Relaxed structures from a DFT study of these cases:
- tetrakis(ethylmethylamido)hafnium adsorbed on a full inhibitor layer of acetylacetone (enol) (bound by Hacac + OH* → C5H7O2* + H2O; 3.3 per nm²) on amorphous HfO2 with 6.7 OH per nm²
- the reaction Hf(NEtMe)4 → HfC12H32N4(H)* (in which the surface's O-H bond parts, with what it took from the surface in brackets; Hf(NEtMe)4 = tetrakis(ethylmethylamido)hafnium) at a full inhibitor layer of acetylacetone (enol) (bound by Hacac + OH* → C5H7O2* + H2O; 3.3 per nm²) on amorphous HfO2 with 6.7 OH per nm²
- the reaction O-H* + Hf(NEtMe)4 → O-Hf(NEtMe)3* + HNEtMe (Hf(NEtMe)4 = tetrakis(ethylmethylamido)hafnium) at a full inhibitor layer of acetylacetone (enol) (bound by Hacac + OH* → C5H7O2* + H2O; 3.3 per nm²) on amorphous HfO2 with 6.7 OH per nm²
- the reaction [C5H7O2]* + Hf(NEtMe)4 → NEtMe* + [C5H7O2]Hf(NEtMe)3* (Hf(NEtMe)4 = tetrakis(ethylmethylamido)hafnium) at a full inhibitor layer of acetylacetone (enol) (bound by Hacac + OH* → C5H7O2* + H2O; 3.3 per nm²) on amorphous HfO2 with 6.7 OH per nm²
- tetrakis(ethylmethylamido)hafnium adsorbed on a full inhibitor layer of acetylacetone (enol) (bound by Hacac + OH* → C5H7O2* + H2O; 3.3 per nm²), less one molecule per cell, on amorphous HfO2 with 6.7 OH per nm²
- the reaction Hf(NEtMe)4 → HfC12H32N4(H)* (in which the surface's O-H bond parts, with what it took from the surface in brackets; Hf(NEtMe)4 = tetrakis(ethylmethylamido)hafnium) at a full inhibitor layer of acetylacetone (enol) (bound by Hacac + OH* → C5H7O2* + H2O; 3.3 per nm²), less one molecule per cell, on amorphous HfO2 with 6.7 OH per nm²
- the reaction O-H* + Hf(NEtMe)4 → O-Hf(NEtMe)3* + HNEtMe (Hf(NEtMe)4 = tetrakis(ethylmethylamido)hafnium) at a full inhibitor layer of acetylacetone (enol) (bound by Hacac + OH* → C5H7O2* + H2O; 3.3 per nm²), less one molecule per cell, on amorphous HfO2 with 6.7 OH per nm²
- the reaction [C5H7O2]* + Hf(NEtMe)4 → NEtMe* + [C5H7O2]Hf(NEtMe)3* (Hf(NEtMe)4 = tetrakis(ethylmethylamido)hafnium) at a full inhibitor layer of acetylacetone (enol) (bound by Hacac + OH* → C5H7O2* + H2O; 3.3 per nm²), less one molecule per cell, on amorphous HfO2 with 6.7 OH per nm²

They can include metastable forms and reference structures, such as a clean host or a free molecule. Learned potentials proposed many of the starting structures, and made any amorphous part.

A slab (C32H70Hf29N4O67), relaxed in r2SCAN+rVV10 with the first 49 atoms held:
202
Lattice="11.0452 0 0 -0.3012 10.8186 0 0 0 35" pbc="T T F"
H 3.936 6.808 6
O 4.147 7.473 6.655
H 0.503 1.544 7.021
H 2.618 3.776 7.005
O 1.034 0.885 7.479
O 1.971 3.436 7.627
H 6.892 8.544 7.691
O 1.544 9.102 7.869
O 9.528 8.735 8.066
Hf 3.057 7.979 8.209
H 4.377 10.627 8.22
O 2.018 6.307 8.3
O 4.565 9.685 8.311
O 6.901 8.257 8.61
Hf -0.088 9.996 8.559
O 10.165 4.413 8.75
Hf 2.333 1.742 8.914
O 4.261 1.958 8.916
Hf 1.026 4.792 8.981
H 6.879 6.044 8.958
O 9.872 0.572 9.287
O 6.962 5.309 9.578
O 7.571 2.533 9.751
Hf 8.725 8.243 9.782
O 1.72 0.124 9.932
Hf 5.617 9.168 10.042
O 1.548 3.061 10.13
Hf 8.717 4.309 10.109
O 3.958 7.954 10.117
Hf 5.618 2.347 10.356
O 9.403 6.454 10.389
O 10.53 9.066 10.431
O 5.564 0.263 10.567
Hf 8.797 1.012 10.78
O 7.66 9.826 10.836
O 0.983 5.385 10.872
O 5.046 4.194 10.951
O 6.887 7.56 10.973
O 9.74 2.813 11.216
Hf 6.206 5.764 11.69
O 1.466 8.172 11.661
Hf 0.733 10.249 11.7
Hf -0.152 6.857 11.828
Hf 0.517 3.438 11.92
O 7.726 4.499 11.956
O 4.279 2.079 12.061
O 6.846 1.814 12.203
Hf 3.387 7.977 12.179
O 5.192 9.052 12.168
O 9.983 0.173 12.241
O 1.015 1.493 12.355
O 4.189 6.153 12.369
O 10.279 5.047 12.577
O 2.799 10.186 12.602
Hf 5.168 0.317 12.691
Hf 4.045 3.963 12.808
O 9.406 8.105 12.771
Hf 7.356 8.701 12.771
O 2.049 4.104 13.132
O 6.781 6.868 13.477
Hf 7.418 3.183 13.589
O 5.79 4.335 13.617
O 6.674 10.458 13.571
O 0.444 9.903 13.71
O 0.4 6.86 13.917
Hf 10.745 1.07 13.963
O -0.068 3.159 14.156
O 8.828 1.764 14.281
O 3.017 8.115 14.292
O 4.389 0.187 14.646
O 3.79 2.769 14.575
Hf 10.267 5.149 14.555
O 8.294 4.769 14.721
Hf 10.13 8.581 14.695
Hf 2.236 10.094 14.697
O 7.949 8.696 14.838
Hf 1.87 3.326 15.023
O 1.498 1.244 15.067
O 6.501 1.878 15.114
H 4.987 6.569 15.134
Hf 7.914 0.212 15.243
O 3.266 5.236 15.192
O 9.617 10.502 15.333
Hf 7.502 6.637 15.394
Hf 1.906 6.816 15.452
O 9.564 6.819 15.626
O 0.785 4.968 15.833
O 0.961 8.65 15.864
Hf 4.726 1.756 15.975
O 5.458 6.46 15.98
O 6.068 10.407 16.58
H 6.372 3.893 16.676
O 3.098 0.194 16.825
O 5.446 3.634 16.813
O 2.937 3.19 16.917
Hf 4.06 5.187 17.026
O 7.523 5.2 17.11
H 0.458 0.782 17.247
O 8.509 1.067 17.303
O 2.706 6.629 17.307
O 7.721 7.849 17.251
H 0.5 9.908 17.352
H 4.064 9.359 17.594
H 2.637 2.966 17.806
C 6.046 10.041 17.807
C 0.963 0.037 17.872
C 2.409 0.342 17.901
H 5.25 8.111 17.902
H 10.381 8.329 18.077
O 5.028 1.492 18.204
H 0.484 6.685 18.206
C 8.45 7.592 18.245
C 4.949 9.122 18.177
H 9.187 9.589 18.2
H 1.057 4.405 18.3
C 7.848 5.241 18.33
C 8.249 0.623 18.455
H 8.206 3.181 18.522
H 2.233 8.222 18.535
C 9.468 8.626 18.602
C 6.967 10.488 18.746
H 10.421 4.489 18.801
O 5.21 6.184 18.765
H 0.531 0.04 18.872
C 8.397 6.37 18.929
C 2.99 0.762 19.1
H 6.632 3.675 19.084
C 7.688 3.96 19.081
O 3.375 4.276 19.135
C 0.395 4.75 19.089
C 4.322 1.195 19.199
C 0.481 6.253 19.208
H 4.73 9.147 19.244
H 9.849 1.811 19.29
H 2.482 6.229 19.542
C 9.074 1.122 19.624
C 1.945 8.177 19.589
H 10.666 6.666 19.735
H 9.695 8.687 19.669
H 1.041 8.761 19.756
H 6.894 10.123 19.762
H 8.805 6.287 19.926
N 1.69 6.748 19.931
H 2.386 0.694 19.997
H 0.642 4.232 20.017
C 5.307 6.161 20.014
H 6.607 7.883 20.043
H 9.539 0.264 20.113
H 8.069 4.018 20.102
H 2.768 8.562 20.2
C 3.724 4.332 20.349
H 8.437 1.612 20.364
H 5.796 0.576 20.571
C 4.978 1.299 20.551
H 5.426 2.288 20.678
C 6.022 7.286 20.732
C 4.71 5.186 20.837
H 2.524 2.633 20.872
H 5.268 7.918 21.216
C 2.922 3.528 21.345
H 10.672 10.349 21.314
H 4.289 1.093 21.37
H 10.023 5.411 21.39
H 6.667 6.886 21.519
H 2.069 4.128 21.679
H 8.874 8.929 21.726
H 1.253 9.932 21.833
H 10.466 3.8 21.891
H 4.92 5.197 21.898
Hf 1.223 6.985 22.093
H 9.14 7.246 22.116
C 0.199 9.826 22.092
H 3.512 3.266 22.225
N -0.184 8.426 22.165
C 10.24 4.805 22.279
H 3.191 9.602 22.263
C 9.431 8.259 22.398
H 8.125 4.47 22.527
N 0.382 5.35 22.944
N 2.872 7.666 23.041
H 0.042 10.355 23.04
C 8.987 4.729 23.147
C 3.429 9.006 23.147
H 4.524 8.96 23.203
H 3.297 5.683 23.548
H 4.682 6.745 23.549
H 8.785 5.682 23.639
H 0.912 3.476 23.759
C 3.62 6.694 23.83
C 9.008 8.518 23.84
H 9.08 3.963 23.918
H 7.938 8.33 23.961
H 3.074 9.552 24.028
C 0.784 4.524 24.067
H 9.198 9.551 24.136
H 1.727 4.865 24.49
H 9.555 7.86 24.52
H 0.042 4.545 24.874
C 3.48 6.877 25.337
H 2.432 6.821 25.64
H 3.869 7.847 25.651
H 4.038 6.106 25.871

A slab (C20H38Hf28O67), relaxed in r2SCAN+rVV10 with the first 49 atoms held:
153
Lattice="11.0452 0 0 -0.3012 10.8186 0 0 0 30" pbc="T T F"
H 3.936 6.808 6
O 4.147 7.473 6.655
H 0.503 1.544 7.021
H 2.618 3.776 7.005
O 1.034 0.885 7.479
O 1.971 3.436 7.627
H 6.892 8.544 7.691
O 1.544 9.102 7.87
O 9.528 8.735 8.066
Hf 3.057 7.979 8.209
H 4.377 10.627 8.22
O 2.018 6.307 8.3
O 4.565 9.685 8.312
O 6.901 8.257 8.61
Hf -0.088 9.996 8.559
O 10.165 4.413 8.75
Hf 2.333 1.742 8.914
O 4.261 1.958 8.916
Hf 1.026 4.792 8.981
H 6.879 6.044 8.958
O 9.872 0.572 9.287
O 6.962 5.309 9.578
O 7.571 2.533 9.751
Hf 8.725 8.243 9.782
O 1.72 0.124 9.932
Hf 5.617 9.168 10.042
O 1.548 3.061 10.13
Hf 8.717 4.309 10.109
O 3.958 7.954 10.117
Hf 5.618 2.347 10.356
O 9.403 6.454 10.389
O 10.53 9.066 10.431
O 5.564 0.263 10.567
Hf 8.797 1.012 10.78
O 7.66 9.826 10.836
O 0.983 5.385 10.872
O 5.046 4.194 10.951
O 6.887 7.56 10.973
O 9.74 2.813 11.216
Hf 6.206 5.764 11.69
O 1.466 8.172 11.661
Hf 0.733 10.249 11.7
Hf -0.152 6.857 11.828
Hf 0.517 3.438 11.92
O 7.726 4.499 11.956
O 4.279 2.079 12.061
O 6.846 1.814 12.203
Hf 3.387 7.977 12.179
O 5.192 9.052 12.168
O 9.988 0.181 12.237
O 1.02 1.5 12.362
O 4.182 6.152 12.367
O 10.279 5.048 12.576
O 2.796 10.193 12.607
Hf 5.176 0.313 12.69
Hf 4.037 3.957 12.79
O 9.398 8.115 12.779
Hf 7.346 8.693 12.788
O 2.044 4.137 13.15
O 6.78 6.867 13.498
Hf 7.409 3.176 13.603
O 5.778 4.328 13.608
O 6.665 10.449 13.594
O 0.439 9.907 13.706
O 0.405 6.864 13.892
Hf 10.733 1.07 13.965
O -0.069 3.152 14.158
O 8.819 1.754 14.298
O 3.009 8.118 14.274
O 4.381 0.211 14.643
O 3.78 2.812 14.568
Hf 10.248 5.132 14.552
O 8.285 4.756 14.714
Hf 10.111 8.596 14.699
Hf 2.22 10.128 14.703
O 7.935 8.695 14.88
Hf 1.862 3.336 15.033
O 1.502 1.235 15.081
O 6.507 1.863 15.152
Hf 7.904 0.191 15.29
O 3.219 5.31 15.302
H 4.963 6.711 15.256
O 9.617 10.501 15.321
Hf 7.504 6.643 15.439
Hf 1.844 6.86 15.369
O 9.567 6.813 15.579
O 0.777 4.983 15.825
O 0.955 8.662 15.841
Hf 4.711 1.763 15.969
O 5.464 6.504 16.064
O 6.083 10.313 16.626
O 5.438 3.705 16.748
H 6.374 3.989 16.705
O 3.147 0.191 16.855
O 2.976 3.138 16.896
Hf 4.066 5.138 17.072
O 7.535 5.171 17.076
H 0.474 0.289 17.341
O 8.572 0.881 17.344
O 2.77 6.88 17.283
O 7.888 7.793 17.361
H 4.063 9.265 17.644
H 0.83 9.557 17.713
H 2.569 2.951 17.751
H 5.282 8.046 17.938
C 6.032 9.986 17.865
C 2.497 0.337 17.96
H 2.625 7.491 18.006
O 5.092 1.576 18.134
C 0.829 10.594 18.055
H 8.642 3.042 18.201
C 8.141 5.078 18.187
C 4.947 9.042 18.235
C 8.682 7.441 18.282
H 9.583 9.37 18.313
C 8.284 0.492 18.514
C 8.839 6.135 18.75
C 8.101 3.744 18.838
O 5.255 5.881 18.783
C 6.924 10.453 18.822
H 7.07 3.381 18.877
O 2.903 4.631 18.878
C 9.489 8.506 18.964
C 3.029 0.987 19.079
C 4.329 1.511 19.134
H 0.431 10.686 19.062
H 10.478 8.123 19.218
H 9.963 1.593 19.291
H 4.722 9.056 19.301
H 9.448 5.964 19.627
C 9.157 0.96 19.656
H 8.541 3.76 19.833
H 8.996 8.814 19.89
H 6.781 10.151 19.852
H 2.425 1.008 19.976
C 2.772 5.188 20.012
C 4.978 6.246 19.962
H 0.66 5.138 20.112
H 6.588 7.631 20.101
H 9.583 0.099 20.172
H 5.037 3.121 20.315
H 8.564 1.511 20.388
C 4.874 2.044 20.427
H 5.849 1.587 20.611
C 3.734 6.024 20.579
C 1.506 4.862 20.747
C 6.078 6.909 20.738
H 1.447 3.78 20.893
H 6.82 6.152 21.005
H 4.211 1.867 21.272
H 3.568 6.413 21.574
H 5.712 7.386 21.647
H 1.431 5.366 21.708

A slab (C32H70Hf29N4O67), relaxed in r2SCAN+rVV10 with the first 49 atoms held:
202
Lattice="11.0452 0 0 -0.3012 10.8186 0 0 0 35" pbc="T T F"
H 3.936 6.808 6
O 4.147 7.473 6.655
H 0.503 1.544 7.021
H 2.618 3.776 7.005
O 1.034 0.885 7.479
O 1.971 3.436 7.627
H 6.892 8.544 7.691
O 1.544 9.102 7.87
O 9.528 8.735 8.066
Hf 3.057 7.979 8.209
H 4.377 10.627 8.22
O 2.018 6.307 8.3
O 4.565 9.685 8.311
O 6.901 8.257 8.61
Hf -0.088 9.996 8.559
O 10.165 4.413 8.75
Hf 2.333 1.742 8.914
O 4.261 1.958 8.916
Hf 1.026 4.792 8.981
H 6.879 6.044 8.958
O 9.872 0.572 9.287
O 6.962 5.309 9.578
O 7.571 2.533 9.751
Hf 8.725 8.243 9.782
O 1.72 0.124 9.932
Hf 5.617 9.168 10.042
O 1.548 3.061 10.13
Hf 8.717 4.309 10.109
O 3.958 7.954 10.117
Hf 5.618 2.347 10.356
O 9.403 6.454 10.389
O 10.53 9.066 10.431
O 5.564 0.263 10.567
Hf 8.797 1.012 10.78
O 7.66 9.826 10.836
O 0.983 5.385 10.872
O 5.046 4.194 10.951
O 6.887 7.56 10.973
O 9.74 2.813 11.216
Hf 6.206 5.764 11.69
O 1.466 8.172 11.661
Hf 0.733 10.249 11.7
Hf -0.152 6.857 11.828
Hf 0.517 3.438 11.92
O 7.726 4.499 11.956
O 4.279 2.079 12.061
O 6.846 1.814 12.203
Hf 3.387 7.977 12.179
O 5.192 9.052 12.168
O 9.982 0.182 12.239
O 1.013 1.501 12.358
O 4.18 6.149 12.376
O 10.278 5.044 12.562
O 2.797 10.197 12.602
Hf 5.172 0.311 12.691
Hf 4.039 3.952 12.797
O 9.395 8.116 12.777
Hf 7.345 8.694 12.789
O 2.046 4.134 13.164
O 6.778 6.865 13.495
Hf 7.406 3.171 13.608
O 5.777 4.325 13.617
O 6.663 10.448 13.593
O 0.438 9.911 13.705
O 0.412 6.857 13.88
Hf 10.727 1.073 13.964
O -0.07 3.156 14.168
O 8.811 1.752 14.314
O 3.014 8.124 14.262
Hf 10.255 5.137 14.534
O 4.375 0.221 14.642
O 3.789 2.814 14.596
O 8.294 4.756 14.683
Hf 10.114 8.596 14.696
Hf 2.219 10.134 14.702
O 7.93 8.689 14.89
O 1.496 1.241 15.069
Hf 1.868 3.343 15.053
O 6.5 1.863 15.184
Hf 7.894 0.179 15.295
H 4.992 6.533 15.254
Hf 1.871 6.851 15.348
O 9.612 10.499 15.321
O 3.224 5.278 15.354
Hf 7.5 6.63 15.429
O 9.561 6.813 15.554
O 0.769 4.989 15.834
O 0.95 8.644 15.833
Hf 4.699 1.757 16
O 5.5 6.43 16.077
O 6.036 10.241 16.575
O 3.112 0.176 16.825
H 6.373 3.923 16.797
O 2.964 3.107 16.931
O 5.438 3.656 16.876
O 7.685 5.123 17.076
H 9.905 3.463 17.154
Hf 4.042 5.12 17.166
O 2.816 6.929 17.22
H 0.441 0.442 17.262
O 8.488 0.794 17.367
O 7.873 7.751 17.404
H 3.974 9.236 17.563
H 0.664 9.645 17.579
H 2.586 3.024 17.818
C 8.698 5.045 17.845
H 5.154 7.965 17.786
C 5.96 9.883 17.8
C 2.446 0.291 17.929
H 8.513 2.94 18.049
C 9.291 3.695 18.034
H 2.619 7.502 17.96
C 0.735 10.666 17.964
C 4.855 8.954 18.133
O 5.073 1.458 18.199
C 8.793 7.451 18.221
H 9.532 9.441 18.347
H 1.118 5.641 18.444
C 8.155 0.413 18.529
C 9.262 6.155 18.458
O 5.451 5.877 18.74
C 6.828 10.33 18.787
H 9.933 3.635 18.912
N 2.935 4.815 19.027
C 9.458 8.562 18.981
H 0.326 10.742 18.969
C 3.025 0.76 19.105
H 10.101 6.012 19.121
C 4.37 1.153 19.195
H 4.638 8.907 19.202
H 10.452 8.263 19.311
H 9.924 1.253 19.415
H 6.54 3.715 19.389
C 1.629 5.338 19.359
C 8.913 0.974 19.707
H 1.01 4.534 19.808
C 6.158 5.777 19.753
H 6.631 7.868 19.839
H 6.642 10.035 19.809
H 4.392 3.589 19.859
H 8.865 8.826 19.86
H 2.444 0.689 20.015
H 2.219 7.354 19.968
H 8.412 1.875 20.073
C 3.551 4.209 20.162
C 6.708 4.444 20.182
H 7.774 4.545 20.388
C 1.656 6.499 20.359
H 8.946 0.258 20.529
H 5.979 1.66 20.532
C 6.543 6.985 20.457
C 5.007 1.174 20.562
H 0.647 6.838 20.609
H 2.847 3.565 20.721
H 5.136 0.146 20.913
H 3.958 4.938 20.906
H 6.232 4.111 21.104
H 4.356 1.683 21.275
H 2.143 6.198 21.291
H 7.342 9.174 21.7
C 6.772 7.097 21.785
H 2.623 8.304 22.212
H 4.368 8.304 22.275
C 7.297 8.352 22.413
O 6.53 6.102 22.644
H 8.306 8.167 22.796
C 3.471 8.324 22.909
H 3.44 10.482 23.03
H 3.627 2.642 23.084
H 2.887 4.231 23.156
H 6.684 8.65 23.271
H 1.362 6.788 23.575
N 3.448 7.117 23.731
C 3.444 9.624 23.707
H 5.413 1.437 23.78
H 6.817 2.509 23.761
C 3.403 3.477 23.759
Hf 5.085 5.975 24.026
C 2.155 6.85 24.334
H 2.551 9.693 24.331
C 6.079 2.03 24.41
N 4.592 4.036 24.378
H 4.319 9.702 24.356
H 2.694 3.11 24.516
H 2.175 5.9 24.876
H 6.601 1.343 25.08
H 1.864 7.625 25.056
C 5.309 3.082 25.207
H 7.611 5.443 25.191
N 5.993 6.696 25.681
H 6.274 9.435 25.71
H 6.01 3.631 25.845
H 8.098 6.996 25.849
H 4.603 2.58 25.887
C 7.338 6.207 25.927
H 4.466 7.85 26.469
C 5.52 7.645 26.674
C 6.289 8.964 26.696
H 7.427 5.748 26.923
H 7.331 8.823 26.986
H 5.839 9.655 27.411
H 5.566 7.188 27.675

A slab (C32H70Hf29N4O67), relaxed in r2SCAN+rVV10 with the first 49 atoms held:
202
Lattice="11.0452 0 0 -0.3012 10.8186 0 0 0 35" pbc="T T F"
H 3.936 6.808 6
O 4.147 7.473 6.655
H 0.503 1.544 7.021
H 2.618 3.776 7.005
O 1.034 0.885 7.479
O 1.971 3.436 7.627
H 6.892 8.544 7.691
O 1.544 9.102 7.87
O 9.528 8.735 8.066
Hf 3.057 7.979 8.209
H 4.377 10.627 8.22
O 2.018 6.307 8.3
O 4.565 9.685 8.312
O 6.901 8.257 8.61
Hf -0.088 9.996 8.559
O 10.165 4.413 8.75
Hf 2.333 1.742 8.914
O 4.261 1.958 8.916
Hf 1.026 4.792 8.981
H 6.879 6.044 8.958
O 9.872 0.572 9.287
O 6.962 5.309 9.578
O 7.571 2.533 9.751
Hf 8.725 8.243 9.782
O 1.72 0.124 9.932
Hf 5.617 9.168 10.042
O 1.548 3.061 10.13
Hf 8.717 4.309 10.109
O 3.958 7.954 10.117
Hf 5.618 2.347 10.356
O 9.403 6.454 10.389
O 10.53 9.066 10.431
O 5.564 0.263 10.567
Hf 8.797 1.012 10.78
O 7.66 9.826 10.836
O 0.983 5.385 10.872
O 5.046 4.194 10.951
O 6.887 7.56 10.973
O 9.74 2.813 11.216
Hf 6.206 5.764 11.69
O 1.466 8.172 11.661
Hf 0.733 10.249 11.7
Hf -0.152 6.857 11.828
Hf 0.517 3.438 11.92
O 7.726 4.499 11.956
O 4.279 2.079 12.061
O 6.846 1.814 12.203
Hf 3.387 7.977 12.179
O 5.192 9.052 12.168
O 9.983 0.183 12.242
O 1.017 1.499 12.363
O 4.186 6.152 12.364
O 10.271 5.044 12.568
O 2.797 10.191 12.607
Hf 5.181 0.312 12.689
Hf 4.034 3.962 12.797
O 9.403 8.125 12.775
Hf 7.354 8.699 12.779
O 2.036 4.115 13.148
O 6.796 6.868 13.499
Hf 7.417 3.168 13.6
O 5.782 4.314 13.611
O 6.669 10.441 13.591
O 0.446 9.92 13.706
O 0.399 6.862 13.875
Hf 10.736 1.076 13.972
O -0.071 3.155 14.166
O 8.82 1.747 14.313
O 3.033 8.125 14.284
Hf 10.238 5.126 14.541
O 4.386 0.216 14.634
O 3.77 2.817 14.586
O 8.281 4.745 14.747
Hf 10.127 8.614 14.695
Hf 2.228 10.136 14.705
O 7.944 8.705 14.88
O 1.506 1.247 15.101
O 6.516 1.819 15.142
Hf 1.859 3.359 15.054
O 3.196 5.308 15.208
Hf 7.903 0.164 15.306
Hf 1.83 6.851 15.344
O 9.626 10.505 15.33
Hf 7.532 6.675 15.434
H 4.965 7.047 15.353
O 9.574 6.821 15.556
O 0.754 4.991 15.821
O 0.959 8.672 15.825
Hf 4.726 1.772 15.954
O 5.485 6.66 16.082
O 5.524 3.721 16.627
H 6.474 3.93 16.634
O 6.055 10.181 16.602
O 3.206 0.224 16.856
Hf 4.193 5.2 16.932
O 2.979 3.284 16.964
O 7.515 5.286 17.129
O 2.693 6.781 17.233
H 0.548 0.249 17.374
O 8.49 0.805 17.361
O 7.978 7.865 17.379
H 4.155 8.843 17.46
H 9.097 3.164 17.655
H 2.668 2.978 17.825
H 0.947 9.547 17.798
C 5.982 9.869 17.841
C 2.575 0.373 17.973
C 8.402 5.127 18.04
H 2.584 7.299 18.029
O 5.174 1.617 18.089
C 0.922 10.596 18.1
C 4.898 8.925 18.249
C 8.807 7.509 18.261
H 5.336 7.934 18.403
H 9.642 9.463 18.418
C 8.183 0.421 18.532
C 8.64 3.729 18.474
C 9.101 6.178 18.597
H 7.685 3.234 18.669
C 6.84 10.361 18.817
N 4.14 5.264 19.029
C 9.532 8.572 19.031
C 3.119 1.044 19.07
C 4.447 1.512 19.11
H 0.529 10.708 19.108
H 2.066 5.201 19.169
H 4.436 9.239 19.189
H 9.92 1.403 19.331
H 6.198 4.954 19.258
H 9.281 3.679 19.351
H 9.849 5.977 19.352
H 10.51 8.215 19.356
C 9.01 0.927 19.689
C 2.935 5.335 19.825
C 5.337 5.287 19.839
H 6.681 10.053 19.844
H 8.956 8.831 19.924
H 2.546 1.051 19.988
H 2.686 7.512 19.99
H 5.585 6.292 20.223
H 8.439 1.65 20.275
H 5.961 2.432 20.303
H 9.267 0.106 20.359
C 5.056 1.844 20.436
H 2.914 4.496 20.544
C 2.75 6.625 20.63
H 5.251 4.634 20.721
H 5.305 0.913 20.953
H 4.344 2.389 21.059
H 1.835 6.571 21.226
H 3.596 6.776 21.306
H 6.753 7.596 21.728
H 10.503 7.585 21.991
H 0.925 8.554 22.021
H 7.389 9.077 22.481
H 10.011 9.961 22.541
H 2.7 3.576 22.561
H 2.768 0.938 22.69
C 0.14 8.139 22.661
C 6.797 8.18 22.653
H 1.302 4.631 22.775
H 4.902 3.549 22.906
H 5.635 10.6 22.885
C 5.401 8.489 23.095
C 4.94 9.806 23.122
C 2.114 4.135 23.308
H 5.627 5.091 23.349
C 10.429 9.3 23.306
H 4.315 1.453 23.396
O 4.686 7.483 23.432
H 7.29 7.55 23.397
C 3.487 0.756 23.494
H 10.211 5.805 23.526
C 3.62 10.143 23.453
N 0.738 7.222 23.615
O 2.726 9.282 23.729
C 5.218 4.163 23.752
H 9.605 8.949 23.929
H 0.064 9.88 23.931
H 1.671 3.384 23.985
N 2.906 5.098 24.035
Hf 2.714 7.151 24.174
H 6.013 3.627 24.277
C 10.795 6.382 24.262
H 2.958 0.941 24.431
C 4.049 4.468 24.688
H 0.235 5.662 24.927
H 10.078 6.952 24.87
H 3.719 3.536 25.179
H 4.405 5.126 25.49
H 4.249 8.908 25.969
N 2.913 7.296 26.183
H 1.959 5.529 26.69
C 3.695 8.379 26.75
H 0.323 7.37 27.135
C 2.28 6.454 27.181
H 3.082 9.128 27.271
H 4.434 7.996 27.468
H 3.025 6.164 27.94
C 1.083 7.103 27.872
H 1.372 8.01 28.404
H 0.638 6.419 28.599

A slab (C20H38Hf28O67), relaxed in r2SCAN+rVV10 with the first 49 atoms held:
153
Lattice="11.0452 0 0 -0.3012 10.8186 0 0 0 30" pbc="T T F"
H 3.936 6.808 6
O 4.147 7.473 6.655
H 0.503 1.544 7.021
H 2.618 3.776 7.005
O 1.034 0.885 7.479
O 1.971 3.436 7.627
H 6.892 8.544 7.691
O 1.544 9.102 7.87
O 9.528 8.735 8.066
Hf 3.057 7.979 8.209
H 4.377 10.627 8.22
O 2.018 6.307 8.3
O 4.565 9.685 8.312
O 6.901 8.257 8.61
Hf -0.088 9.996 8.559
O 10.165 4.413 8.75
Hf 2.333 1.742 8.914
O 4.261 1.958 8.916
Hf 1.026 4.792 8.981
H 6.879 6.044 8.958
O 9.872 0.572 9.287
O 6.962 5.309 9.578
O 7.571 2.533 9.751
Hf 8.725 8.243 9.782
O 1.72 0.124 9.932
Hf 5.617 9.168 10.042
O 1.548 3.061 10.13
Hf 8.717 4.309 10.109
O 3.958 7.954 10.117
Hf 5.618 2.347 10.356
O 9.403 6.454 10.389
O 10.53 9.066 10.431
O 5.564 0.263 10.567
Hf 8.797 1.012 10.78
O 7.66 9.826 10.836
O 0.983 5.385 10.872
O 5.046 4.194 10.951
O 6.887 7.56 10.973
O 9.74 2.813 11.216
Hf 6.206 5.764 11.69
O 1.466 8.172 11.661
Hf 0.733 10.249 11.7
Hf -0.152 6.857 11.828
Hf 0.517 3.438 11.92
O 7.726 4.499 11.956
O 4.279 2.079 12.061
O 6.846 1.814 12.203
Hf 3.387 7.977 12.179
O 5.192 9.052 12.168
O 9.981 0.179 12.24
O 1.015 1.497 12.365
O 4.19 6.153 12.358
O 10.271 5.045 12.57
O 2.796 10.188 12.602
Hf 5.183 0.313 12.686
Hf 4.038 3.965 12.808
O 9.406 8.124 12.772
Hf 7.356 8.699 12.776
O 2.038 4.089 13.148
O 6.804 6.864 13.493
Hf 7.425 3.168 13.599
O 5.788 4.309 13.617
O 6.669 10.439 13.585
O 0.448 9.923 13.704
O 0.407 6.862 13.877
Hf 10.731 1.07 13.969
O -0.081 3.15 14.163
O 8.819 1.737 14.307
O 3.04 8.138 14.294
Hf 10.249 5.127 14.541
O 4.385 0.218 14.625
O 3.766 2.814 14.617
Hf 10.13 8.612 14.69
Hf 2.234 10.129 14.699
O 8.29 4.738 14.76
O 7.944 8.704 14.874
Hf 1.849 3.327 15.047
O 1.495 1.246 15.111
O 6.527 1.815 15.138
O 3.257 5.363 15.099
Hf 7.905 0.155 15.301
H 4.972 7.106 15.282
O 9.628 10.499 15.329
Hf 7.533 6.666 15.428
Hf 1.83 6.861 15.367
O 9.576 6.82 15.548
O 0.788 4.992 15.795
O 0.96 8.677 15.816
Hf 4.754 1.754 15.963
O 5.465 6.703 16.021
O 5.478 3.724 16.586
O 6.029 10.227 16.596
H 6.42 3.956 16.686
Hf 4.168 5.239 16.819
O 3.22 0.246 16.86
O 2.929 3.381 16.986
O 7.431 5.296 17.139
O 8.494 0.796 17.347
O 2.674 6.698 17.26
H 0.596 0.082 17.391
O 7.964 7.846 17.36
H 4.06 8.956 17.523
H 8.875 3.091 17.707
H 2.525 3.158 17.833
C 5.962 9.891 17.832
H 1.096 9.447 17.895
C 2.609 0.356 17.991
C 8.34 5.114 18.027
O 5.173 1.665 18.098
H 5.331 7.926 18.137
C 0.994 10.507 18.138
H 2.291 6.622 18.175
C 8.837 7.476 18.199
C 4.895 8.924 18.217
H 9.691 9.421 18.336
C 8.192 0.407 18.518
C 8.5 3.724 18.518
C 9.125 6.139 18.515
H 7.523 3.308 18.785
C 6.836 10.362 18.806
O 4.437 5.437 18.887
C 9.599 8.525 18.946
C 3.139 1.042 19.088
C 4.431 1.585 19.117
H 0.592 10.635 19.14
H 9.918 5.925 19.218
H 10.584 8.149 19.225
H 4.553 9.07 19.243
H 9.955 1.355 19.294
H 9.182 3.672 19.363
O 1.64 6.299 19.606
C 9.04 0.898 19.665
H 6.573 6.766 19.739
H 6.687 10.042 19.829
H 9.058 8.784 19.86
H 2.565 1.034 20.004
C 4.625 5.977 20.041
H 8.489 1.639 20.248
H 9.285 0.077 20.338
H 5.215 3.166 20.279
C 5.008 2.1 20.4
H 6.566 5.135 20.359
C 6.066 6.102 20.446
H 5.961 1.598 20.578
C 2.227 6.478 20.688
C 3.64 6.422 20.902
H 4.346 1.953 21.251
H 6.189 6.49 21.455
H 0.418 7.19 21.59
C 1.376 6.778 21.904
H 3.984 6.76 21.872
H 1.185 5.846 22.445
H 1.872 7.459 22.596
